Relaxed crystal structures

SmBS3 (Pna21), relaxed in PBE:
{"group": "Pna2_1", "cell": {"a": 7.439, "b": 6.076, "c": 8.88}, "sites": [["Sm", "4a", 0.1177, 0.0623, 0], ["B", "4a", 0.144, 0.5998, 0.1697], ["S", "4a", 0.0037, 0.3884, 0.5084], ["S", "4a", 0.1737, 0.8324, 0.2978], ["S", "4a", 0.2053, 0.8657, 0.6989]]}

KSmS2 (R-3m), relaxed in PBE:
{"group": "R-3m", "cell": {"a": 4.143, "c": 22.151}, "sites": [["K", "3a", 0, 0, 0], ["Sm", "3b", 0, 0, 0.5], ["S", "6c", 0, 0, 0.2351]]}

KSmTe2 (R-3m), relaxed in PBE:
{"group": "R-3m", "cell": {"a": 4.57, "c": 24.767}, "sites": [["K", "3a", 0, 0, 0], ["Sm", "3b", 0, 0, 0.5], ["Te", "6c", 0, 0, 0.2374]]}

NaSmSe2 (R-3m), relaxed in PBE:
{"group": "R-3m", "cell": {"a": 4.228, "c": 21.036}, "sites": [["Na", "3a", 0, 0, 0], ["Sm", "3b", 0, 0, 0.5], ["Se", "6c", 0, 0, 0.2445]]}

NaSmTe2 (Fd-3m), relaxed in PBE:
{"group": "Fd-3m", "origin": 2, "cell": {"a": 12.834}, "sites": [["Na", "16c", 0, 0, 0], ["Sm", "16d", 0.5, 0.5, 0.5], ["Te", "32e", 0.254, 0.254, 0.254]]}

LiSmSe2 (Fd-3m), relaxed in PBE:
{"group": "Fd-3m", "origin": 2, "cell": {"a": 11.618}, "sites": [["Li", "16c", 0, 0, 0], ["Sm", "16d", 0.5, 0.5, 0.5], ["Se", "32e", 0.2483, 0.2483, 0.2483]]}

CsSmMgTe3 (Cmcm), relaxed in PBE:
{"group": "Cmcm", "cell": {"a": 4.605, "b": 17.319, "c": 12.065}, "sites": [["Cs", "4c", 0, 0.7473, 0.25], ["Sm", "4a", 0, 0, 0], ["Mg", "4c", 0, 0.4659, 0.25], ["Te", "8f", 0, 0.3801, 0.0555], ["Te", "4c", 0, 0.0626, 0.25]]}

RbAgSm2S4 (Cmcm), relaxed in PBE:
{"group": "Cmcm", "cell": {"a": 4.143, "b": 13.978, "c": 14.41}, "sites": [["Rb", "4c", 0, 0.1138, 0.25], ["Sm", "8f", 0, 0.3679, 0.0644], ["Ag", "4c", 0, 0.836, 0.25], ["S", "8f", 0, 0.7391, 0.1021], ["S", "4c", 0, 0.4377, 0.25], ["S", "4a", 0, 0, 0]]}
